Relaxed structures from a DFT study of the gas-phase protolysis WO2Cl2 + N2H4 → WO2(NH2NH)Cl + HCl

They can include metastable forms and fragments. Learned potentials proposed many of the starting structures.

A free molecule (1 Cl, 3 H, 2 N, 2 O and 1 W atoms, singlet), relaxed in ωB97X-D3(BJ):
9
pbc="F F F"
W 0.829 -0.086 -0.752
Cl 1.547 2.093 -0.734
N -1.008 -0.368 -0.181
H -1.724 -1.078 -0.127
N -0.638 0.298 1.009
H -0.564 -0.292 1.831
H -1.166 1.146 1.178
O 1.862 -1.098 0.145
O 0.861 -0.614 -2.37
